Relaxed crystal structures

TaC (R-3m), relaxed in r2SCAN:
{"group": "R-3m", "cell": {"a": 3.108, "c": 23.86}, "sites": [["Ta", "3a", 0, 0, 0], ["Ta", "6c", 0, 0, 0.2223], ["C", "3b", 0, 0, 0.5], ["C", "6c", 0, 0, 0.3869]]}
